Relaxed point defects in AgBaYSe3 (Cmcm)

Each is one defect in a periodic cell, named by the atoms that it adds and removes. Nearby atoms may have rearranged, and its site needn't be the most stable one. Unless it was free, the lattice is the bulk crystal's, which may come from another functional.

Ba in place of one Se atom (Ag8Ba9Se23Y8, charge +3, atomic moments summing to 0.4 μB), relaxed in r2SCAN+rVV10:
48
Lattice="-6.3796 -7.0499 0 4.2531 0 10.6803 -10.6327 7.0499 0" pbc="T T T"
Y -12.77 -0.027 0.047
Y -10.595 7.023 0.014
Y -8.75 0.299 0.078
Y -3.988 0.459 0.063
Se -2.332 -1.837 0.524
Se -8.528 5.13 0.537
Se -10.543 -1.903 0.565
Ag -6.39 -0.627 2.432
Ag -2.087 -0.328 2.606
Ba -10.633 3.506 2.65
Se -6.373 -5.848 2.658
Ag -10.629 -0.492 2.747
Ag -14.944 -0.444 2.692
Se -12.754 1.037 2.696
Se -8.461 1.047 2.735
Ba -6.403 3.547 2.707
Se -4.329 1.063 2.772
Ba -8.626 -3.553 3.021
Ba -4.107 -3.571 2.965
Se -2.102 -1.828 4.736
Se -6.322 -1.898 4.795
Se -8.578 5.105 4.834
Se -10.658 -1.957 4.909
Y -12.777 -0.122 5.323
Y -0.031 0.014 5.345
Y -8.457 -0.031 5.391
Y -4.259 0.032 5.449
Se -10.564 1.845 5.749
Se -4.333 -5.199 5.83
Se -6.359 1.91 5.923
Se -2.133 1.928 5.94
Ba -2.109 -3.632 7.245
Ba -8.519 3.545 7.945
Ba -6.406 -3.46 7.975
Ag -10.643 0.503 7.983
Ag 2.119 0.466 8.039
Ba -4.262 3.58 8.028
Se -6.395 5.991 8.04
Se -8.502 -1.051 8.064
Ag -6.313 0.436 8.062
Ag -2.133 0.501 8.096
Se -4.154 -1.156 8.224
Se -0.044 -1.068 8.185
Se -4.053 -4.908 10.082
Se -10.64 1.96 10.159
Se -6.504 2.039 10.158
Se -2.123 1.936 10.263
Ba -1.929 -2.585 10.46

Ba in place of one Ag atom (Ag7Ba9Se24Y8, charge +1), loosely relaxed in r2SCAN+rVV10:
48
Lattice="-6.3796 -7.0499 0 4.2531 0 10.6803 -10.6327 7.0499 0" pbc="T T T"
Y -12.795 0.008 0.01
Se -6.37 -2.022 0.349
Se -2.128 -1.952 0.479
Se -10.662 -1.949 0.498
Se -8.515 5.109 0.517
Se -6.388 -5.992 2.654
Ba -4.214 -3.627 2.676
Ba -8.407 -3.447 2.668
Ag -10.662 -0.558 2.683
Ag -2.139 -0.535 2.657
Ag -14.879 -0.448 2.661
Ba -6.357 -0.241 2.685
Se -12.738 1.068 2.676
Se -8.809 1.243 2.662
Se -3.955 1.291 2.665
Ba -6.394 3.61 2.665
Ba -10.707 3.654 2.672
Se -10.658 -1.98 4.85
Se -2.118 -1.933 4.846
Se -8.511 5.115 4.811
Se -6.361 -2.042 5.001
Y 0.034 0.021 5.325
Y -12.784 -0.009 5.351
Y -4.093 0.019 5.449
Y -8.663 -0.024 5.468
Se -6.391 1.821 5.723
Se -4.24 -5.116 5.853
Se -10.667 1.924 5.882
Se -2.084 1.942 5.923
Ag -6.39 0.458 7.938
Ba -6.361 -3.544 8.047
Ba -2.119 -3.537 8.008
Se -8.52 -1.119 8.05
Se -4.248 -1.091 8.016
Se 0.022 -1.098 7.964
Ag -10.643 0.447 8.03
Ag 2.155 0.448 7.982
Ba -8.515 3.508 7.951
Ba -4.257 3.503 8.015
Se -6.374 5.921 8.004
Ag -2.101 0.467 8.074
Se -4.203 -5.13 10.126
Se -6.436 1.942 10.085
Se -10.619 1.927 10.161
Se -2.142 1.83 10.284
Y 0.15 -0.007 10.547
Y -4.424 0.025 10.579
Y -12.73 -0.01 10.659

Y in place of one Se atom (Ag8Ba8Se23Y9, charge +1, atomic moments summing to 1.2 μB), relaxed in r2SCAN+rVV10:
48
Lattice="-6.3796 -7.0499 0 4.2531 0 10.6803 -10.6327 7.0499 0" pbc="T T T"
Y -6.381 -6.973 0.072
Y -12.721 0.036 0.071
Y -8.573 0.187 0.126
Y -4.16 0.297 0.127
Se -2.136 -1.805 0.524
Se -8.524 5.225 0.526
Se -10.672 -1.853 0.586
Ag -6.379 -0.971 2.029
Ag -2.169 -0.319 2.64
Ba -10.595 3.509 2.616
Ag -14.911 -0.435 2.727
Se -12.756 1.095 2.73
Ba -6.382 3.567 2.687
Se -6.386 -5.917 2.762
Ba -8.599 -3.549 2.815
Ba -4.197 -3.513 2.789
Ag -10.58 -0.412 2.761
Se -4.393 1.04 2.801
Se -8.388 1.055 2.755
Se -2.127 -1.899 4.715
Se -6.321 -1.893 4.78
Se -10.634 -1.956 4.885
Se -8.545 5.082 4.859
Y -12.758 -0.119 5.336
Y -0.067 -0.051 5.394
Y -8.408 -0.043 5.371
Y -4.26 -0.006 5.435
Se -4.389 -5.265 5.848
Se -10.509 1.836 5.77
Se -2.143 1.901 5.935
Se -6.33 1.896 5.99
Ba -2.141 -3.725 7.212
Ba -6.411 -3.461 7.978
Ba -8.493 3.553 8.009
Se -8.492 -1 8.084
Ag -6.198 0.375 8.111
Ag -2.125 0.526 8.124
Ag 1.979 0.466 8.135
Ag -10.627 0.555 8.059
Ba -4.255 3.606 8.057
Se -6.411 6.078 8.061
Se -0.144 -1.211 8.23
Se -4.059 -1.27 8.265
Se -4.084 -4.842 10.161
Y -2.018 -2.566 10.16
Se -6.43 2.012 10.168
Se -2.116 2.075 10.199
Se -10.75 2.151 10.184

Y in place of one Se atom (Ag8Ba8Se23Y9, charge +3), loosely relaxed in r2SCAN+rVV10:
48
Lattice="-6.3796 -7.0499 0 4.2531 0 10.6803 -10.6327 7.0499 0" pbc="T T T"
Y -6.357 -7.018 0.063
Y -12.674 -0.052 0.103
Y -8.624 0.26 0.129
Y -4.089 0.341 0.106
Se -2.171 -1.798 0.521
Se -8.505 5.207 0.529
Se -10.577 -1.88 0.603
Ag -6.364 -0.976 1.986
Ag -2.142 -0.315 2.626
Ba -10.568 3.482 2.636
Se -6.378 -5.896 2.726
Ag -14.916 -0.448 2.724
Se -12.748 1.066 2.723
Ba -6.394 3.541 2.716
Ba -4.172 -3.539 2.815
Ag -10.589 -0.452 2.785
Se -8.36 0.989 2.759
Se -4.409 0.995 2.779
Ba -8.617 -3.581 2.95
Se -6.315 -1.912 4.733
Se -2.123 -1.878 4.707
Se -10.64 -1.977 4.917
Se -8.574 5.076 4.866
Y -12.77 -0.167 5.33
Y -0.067 -0.035 5.331
Y -8.399 -0.066 5.394
Y -4.274 -0.007 5.408
Se -10.506 1.796 5.753
Se -4.393 -5.27 5.85
Se -2.154 1.885 5.933
Se -6.324 1.877 5.989
Ba -2.114 -3.746 7.134
Ba -6.427 -3.472 7.949
Ba -8.49 3.544 7.995
Ba -4.265 3.597 8.049
Se -8.493 -1.01 8.104
Ag -6.225 0.372 8.106
Ag 2.033 0.432 8.092
Ag -2.154 0.511 8.105
Ag -10.621 0.557 8.062
Se -6.396 6.057 8.067
Se -4.05 -1.298 8.34
Se -0.175 -1.215 8.325
Se -4.08 -4.847 10.146
Se -10.854 2.236 10.143
Y -2.104 -2.656 10.204
Se -6.445 2 10.178
Se -2.097 2.023 10.222

Y in place of one Se atom (Ag8Ba8Se23Y9, charge +5), relaxed in r2SCAN+rVV10:
48
Lattice="-6.3796 -7.0499 0 4.2531 0 10.6803 -10.6327 7.0499 0" pbc="T T T"
Y -12.878 0.009 0.044
Y -16.866 0.104 0.047
Se -6.35 0.384 0.07
Y -3.581 0.425 0.13
Y -9.13 0.037 0.156
Se -2.087 -1.799 0.543
Se -8.54 5.134 0.515
Se -10.866 -2.07 0.566
Ag -6.352 -0.586 2.461
Se -6.337 -5.844 2.708
Ag -14.925 -0.472 2.69
Ag -2.037 -0.341 2.685
Se -12.77 1.046 2.682
Se -8.598 0.985 2.717
Ba -10.625 3.513 2.661
Ba -4.094 -3.562 2.838
Ag -10.735 -0.594 2.754
Se -4.222 1.146 2.78
Ba -6.48 3.476 2.859
Ba -8.588 -3.525 2.961
Se -6.301 -1.892 4.666
Se -2.117 -1.818 4.769
Se -10.676 -1.997 4.924
Se -8.593 5.123 4.86
Y -12.779 -0.12 5.316
Y -0.013 0.026 5.3
Y -8.488 -0.061 5.372
Y -4.25 0.064 5.372
Se -10.536 1.814 5.732
Se -4.363 -5.177 5.803
Se -6.368 1.871 5.909
Se -2.152 1.975 6.03
Ba -2.078 -3.714 7.167
Ba -6.38 -3.446 7.9
Ag -2.106 0.296 7.891
Ba -8.487 3.561 7.894
Ag -6.328 0.417 8.037
Ba -4.355 3.636 7.992
Se -8.525 -1.044 8.061
Ag -10.605 0.593 8.05
Ag 2.173 0.626 8.064
Se -6.393 6.113 8.068
Se -4.134 -1.268 8.3
Se 0.034 -1.099 8.288
Y -1.933 -2.26 10.041
Se -3.887 -4.639 10.12
Se -6.547 2.024 10.126
Se -10.785 2.315 10.115

Y in place of one Se atom (Ag8Ba8Se23Y9, charge -1), loosely relaxed in r2SCAN+rVV10:
48
Lattice="-6.3796 -7.0499 0 4.2531 0 10.6803 -10.6327 7.0499 0" pbc="T T T"
Y -12.725 0.027 0.043
Y -6.402 -6.954 0.088
Y -8.568 0.156 0.1
Y -4.096 0.354 0.052
Se -2.161 -1.829 0.54
Se -8.554 5.205 0.532
Se -10.681 -1.867 0.596
Ag -6.348 -0.954 1.951
Ba -10.576 3.534 2.647
Ag -14.883 -0.438 2.726
Ag -10.559 -0.4 2.749
Ag -2.183 -0.344 2.66
Se -8.365 1.044 2.734
Se -12.736 1.1 2.697
Ba -6.373 3.579 2.67
Se -6.391 -5.978 2.806
Ba -8.578 -3.561 2.817
Ba -4.211 -3.534 2.826
Se -4.403 1.016 2.774
Se -2.128 -1.932 4.747
Se -6.328 -1.908 4.755
Se -10.638 -1.966 4.856
Se -8.516 5.066 4.858
Y -12.756 -0.084 5.329
Y -8.408 -0.059 5.36
Y -4.254 -0.028 5.425
Y -0.044 -0.095 5.511
Se -4.391 -5.265 5.789
Se -10.47 1.829 5.78
Se -2.164 1.879 5.946
Se -6.331 1.874 6.002
Ba -2.163 -3.847 7.26
Ba -6.379 -3.515 7.938
Ag -10.615 0.487 8.049
Ba -8.504 3.533 8.001
Ba -4.281 3.605 8.035
Se -8.483 -1.04 8.065
Ag -6.18 0.325 8.11
Ag -2.073 0.506 8.138
Se -6.485 6.149 8.061
Ag 1.816 0.534 8.168
Se -0.252 -1.382 8.261
Se -4.025 -1.316 8.262
Y -1.977 -2.625 10.184
Se -6.406 1.996 10.156
Se -10.747 2.098 10.194
Se -2.136 2.094 10.175
Se -4.037 -4.734 10.288

Y in place of one Se atom (Ag8Ba8Se23Y9, charge +2, atomic moments summing to 0.6 μB), relaxed in r2SCAN+rVV10:
48
Lattice="-6.3796 -7.0499 0 4.2531 0 10.6803 -10.6327 7.0499 0" pbc="T T T"
Y -12.688 -0.016 0.089
Y -0.001 0.02 0.072
Y -8.569 0.254 0.105
Y -4.164 0.307 0.098
Se -2.194 -1.826 0.516
Se -8.505 5.2 0.531
Se -10.573 -1.863 0.587
Ag -6.372 -0.933 1.991
Ag -2.164 -0.324 2.611
Ba -10.593 3.489 2.628
Se -6.382 -5.938 2.75
Ag -14.91 -0.459 2.728
Se -12.753 1.073 2.723
Ba -6.373 3.552 2.709
Ba -4.201 -3.548 2.841
Ag -10.585 -0.434 2.766
Se -8.37 1.022 2.751
Se -4.4 1.015 2.786
Ba -8.597 -3.584 2.914
Se -2.127 -1.888 4.692
Se -6.317 -1.896 4.763
Se -10.633 -1.962 4.899
Se -8.554 5.071 4.867
Y -12.762 -0.139 5.337
Y -8.403 -0.053 5.384
Y -0.064 -0.056 5.379
Y -4.262 -0.01 5.422
Se -10.507 1.817 5.76
Se -4.388 -5.271 5.857
Se -2.144 1.886 5.934
Se -6.324 1.886 5.987
Ba -2.115 -3.693 7.157
Ba -6.41 -3.463 7.952
Ag -10.629 0.544 8.05
Ba -8.492 3.546 8.006
Ba -4.254 3.609 8.038
Se -8.487 -1.002 8.095
Ag -6.201 0.37 8.105
Ag 1.988 0.419 8.104
Ag -2.138 0.516 8.12
Se -6.406 6.057 8.065
Se -4.06 -1.277 8.309
Se -0.171 -1.227 8.291
Se -4.102 -4.891 10.155
Se -6.425 2.007 10.171
Se -10.787 2.146 10.169
Se -2.102 2.086 10.19
Y -2.098 -2.752 10.258

Y in place of one Se atom (Ag8Ba8Se23Y9, charge +4, atomic moments summing to 0.5 μB), loosely relaxed in r2SCAN+rVV10:
48
Lattice="-6.3796 -7.0499 0 4.2531 0 10.6803 -10.6327 7.0499 0" pbc="T T T"
Y -12.868 0.004 0.065
Y -16.885 0.101 0.051
Y -3.665 0.466 0.128
Y -9.039 0.073 0.164
Se -2.122 -1.785 0.523
Se -8.545 5.135 0.522
Se -10.829 -2.037 0.563
Ag -6.39 -0.703 2.25
Se -6.34 -5.885 2.727
Ag -14.914 -0.492 2.706
Ag -2.043 -0.37 2.687
Se -8.538 0.923 2.739
Se -12.778 1.053 2.703
Ba -10.613 3.485 2.665
Ba -4.16 -3.528 2.807
Ag -10.73 -0.584 2.755
Se -4.271 1.045 2.779
Ba -6.456 3.432 2.803
Ba -8.567 -3.529 2.909
Se -6.309 -1.899 4.721
Se -2.11 -1.872 4.774
Se -10.673 -2.02 4.918
Se -8.574 5.089 4.868
Y -12.768 -0.135 5.33
Y -0.019 -0.009 5.324
Y -8.47 -0.091 5.399
Y -4.251 0.007 5.399
Se -10.533 1.799 5.75
Se -4.345 -5.207 5.813
Se -6.358 1.853 5.928
Se -2.152 1.943 5.926
Ba -2.069 -3.74 7.245
Ba -6.409 -3.483 7.862
Ba -8.483 3.55 7.929
Ag -2.119 0.499 7.969
Ba -4.308 3.576 8.005
Se -8.52 -1.061 8.085
Ag -6.306 0.392 8.057
Ag -10.597 0.581 8.074
Ag 2.156 0.585 8.084
Se -6.38 6.081 8.073
Se -4.108 -1.269 8.292
Se -0.009 -1.102 8.276
Se -3.903 -4.66 10.123
Y -1.959 -2.081 10.131
Se -6.54 2.006 10.147
Se -10.793 2.296 10.126
Se -2.122 0.957 10.539

Y in place of one Ag atom (Ag7Ba8Se24Y9, charge +2), loosely relaxed in r2SCAN+rVV10:
48
Lattice="-6.3796 -7.0499 0 4.2531 0 10.6803 -10.6327 7.0499 0" pbc="T T T"
Y -12.796 0.015 0
Se -2.113 -1.961 0.492
Se -10.653 -1.95 0.498
Se -8.512 5.111 0.514
Se -6.386 -1.887 0.609
Se -6.389 -5.967 2.664
Ba -8.512 -3.559 2.67
Ba -4.186 -3.627 2.674
Ag -10.652 -0.541 2.677
Ag -2.079 -0.541 2.663
Ag -14.892 -0.446 2.662
Y -6.387 -0.199 2.684
Se -12.724 1.055 2.67
Se -8.642 1.136 2.66
Se -4.128 1.108 2.666
Ba -10.659 3.584 2.669
Ba -6.402 3.673 2.666
Se -6.375 -1.906 4.739
Se -10.654 -1.975 4.84
Se -2.105 -1.949 4.843
Se -8.515 5.118 4.816
Y 0.032 0.013 5.325
Y -12.791 0.001 5.354
Y -8.669 -0.008 5.47
Y -4.085 0.009 5.451
Se -6.38 1.813 5.703
Se -4.256 -5.095 5.862
Se -10.661 1.934 5.864
Se -2.093 1.949 5.903
Ag -6.376 0.466 7.926
Ba -2.11 -3.557 8.002
Se -8.503 -1.119 8.031
Se -4.249 -1.128 8.008
Se 0.004 -1.097 7.986
Ag -10.628 0.459 8.025
Ag 2.139 0.469 7.997
Ba -8.503 3.52 7.956
Ba -4.267 3.519 8.009
Se -6.378 5.955 8.007
Ba -6.381 -3.566 8.064
Ag -2.12 0.475 8.071
Se -6.419 1.935 10.093
Se -4.212 -5.107 10.159
Se -10.628 1.943 10.159
Se -2.129 1.826 10.29
Y -4.421 0.025 10.56
Y 0.162 -0.009 10.554
Y -12.727 -0.011 10.672

Y in place of one Ba atom (Ag8Ba7Se24Y9, charge +1), relaxed in r2SCAN+rVV10:
48
Lattice="-6.3796 -7.0499 0 4.2531 0 10.6803 -10.6327 7.0499 0" pbc="T T T"
Y -8.558 -0.058 0.004
Y -12.763 0.026 0.012
Se -6.4 -1.918 0.524
Se -10.722 -2.036 0.605
Se -2.133 -1.925 0.568
Se -8.389 4.983 0.579
Y -6.411 3.263 1.807
Se -8.402 1.254 2.623
Se -4.39 1.288 2.627
Se -6.367 -6.006 2.661
Ba -8.488 -3.514 2.749
Ba -4.258 -3.539 2.701
Ag -14.836 -0.518 2.68
Ag -10.593 -0.401 2.664
Ag -6.385 -0.443 2.667
Ag -2.234 -0.36 2.671
Se -12.747 1.099 2.679
Ba -10.642 3.561 2.774
Se -10.59 -1.904 4.787
Se -6.372 -1.897 4.817
Se -2.18 -1.865 4.806
Se -8.502 5.09 4.843
Y -12.746 -0.068 5.321
Y 0.041 -0.019 5.326
Y -4.304 0.053 5.346
Y -8.502 0.028 5.376
Se -4.234 -5.128 5.848
Se -10.64 1.928 5.873
Se -2.125 1.944 5.851
Se -6.392 1.958 5.868
Ba -6.361 -3.54 7.917
Ag -2.125 0.363 7.9
Ba -4.275 3.533 7.919
Ba -2.128 -3.546 7.987
Se -8.492 -1.103 8.029
Se -4.279 -1.096 8.023
Se 0.013 -1.103 8.025
Ag -10.623 0.44 8.019
Ag -6.391 0.495 8.012
Ag 2.142 0.464 8.005
Ba -8.509 3.506 8.006
Se -6.377 5.939 8.042
Se -2.136 1.895 10.069
Se -4.249 -5.132 10.17
Se -10.64 1.892 10.187
Se -6.361 1.899 10.201
Y 0.042 -0.05 10.679
Y 4.22 0.009 10.679

One Ag vacancy (Ag15Ba16Se48Y16, charge -1), relaxed in r2SCAN+rVV10:
95
Lattice="8.5061 0 -10.6803 -8.5061 0 -10.6803 0 14.0998 0" pbc="T T T"
Y -0.001 14.094 -21.356
Se -0.002 5.162 -20.801
Se -0.001 1.111 -18.694
Ba -2.093 3.609 -18.695
Ba 2.09 3.613 -18.695
Se -2.033 8.062 -18.695
Se 2.032 8.062 -18.695
Ba -0.001 10.534 -18.694
Ag 2.122 13.648 -18.693
Se -0.002 5.161 -16.588
Se -2.128 12.167 -16.548
Se 2.123 12.167 -16.548
Y -2.084 7.037 -16.062
Y 2.082 7.038 -16.061
Y -0.001 14.094 -16.033
Se -2.134 1.918 -15.511
Se 2.134 1.92 -15.511
Se -4.246 8.98 -15.508
Se 0 8.999 -15.486
Se 4.248 8.98 -15.508
Ba -0.001 3.548 -13.452
Ag -2.125 0.453 -13.355
Ag 2.123 0.454 -13.355
Ba -4.254 3.525 -13.355
Ba 4.252 3.524 -13.354
Se -2.132 5.957 -13.356
Se 2.13 5.957 -13.356
Se 6.374 5.957 -13.353
Ag -4.254 7.508 -13.353
Ag 4.252 7.508 -13.353
Ba -2.131 10.558 -13.352
Ba 2.13 10.558 -13.351
Se -4.255 13.002 -13.354
Se -0.001 12.996 -13.356
Se 4.252 13.002 -13.355
Ag -0.001 7.501 -13.35
Se -6.372 1.92 -11.198
Se -2.122 1.933 -11.212
Se 2.123 1.933 -11.212
Se 6.373 1.92 -11.197
Se -4.258 8.982 -11.201
Se 0.001 8.982 -11.201
Se 4.26 8.981 -11.201
Y -4.249 -0.001 -10.677
Y -0.001 0.006 -10.688
Y -2.135 7.046 -10.687
Y 2.134 7.046 -10.687
Y 4.247 14.098 -10.677
Y -6.424 7.039 -10.648
Y 6.423 7.038 -10.648
Se -4.248 5.121 -10.161
Se -0.002 5.117 -10.168
Se 4.244 5.121 -10.16
Se -6.383 12.168 -10.159
Se -2.131 12.17 -10.155
Se 2.125 12.17 -10.156
Se 6.378 12.168 -10.16
Se -4.27 1.12 -8.014
Se -0.001 1.097 -8.014
Se 4.269 1.118 -8.014
Ba -2.135 3.54 -8.014
Ba 2.133 3.539 -8.014
Ag -4.283 6.628 -8.014
Ag -0.001 6.586 -8.013
Ag 4.283 6.628 -8.014
Se -2.123 8.143 -8.014
Se 2.121 8.143 -8.014
Ba -4.299 10.508 -8.014
Ba 4.296 10.507 -8.014
Ba -0.001 10.584 -8.014
Ag 6.383 13.647 -8.013
Ag -2.148 13.66 -8.014
Ag 2.145 13.659 -8.014
Se -4.248 5.12 -5.868
Se -0.002 5.116 -5.86
Se 4.244 5.119 -5.868
Se -2.131 12.17 -5.873
Se 2.125 12.169 -5.873
Y -4.249 14.098 -5.351
Y 4.247 14.097 -5.351
Y -0.001 0.005 -5.34
Y -2.135 7.045 -5.342
Y 2.134 7.045 -5.342
Se -2.122 1.932 -4.815
Se 2.123 1.932 -4.815
Se 0.001 8.981 -4.827
Ag -2.125 0.453 -2.67
Ag 2.122 0.453 -2.67
Se 2.13 5.957 -2.673
Ag -0.001 7.5 -2.677
Ba -2.131 10.558 -2.678
Ba 2.13 10.558 -2.679
Se -0.001 12.996 -2.672
Ba -0.001 3.548 -2.578
Se 0 9 -0.542
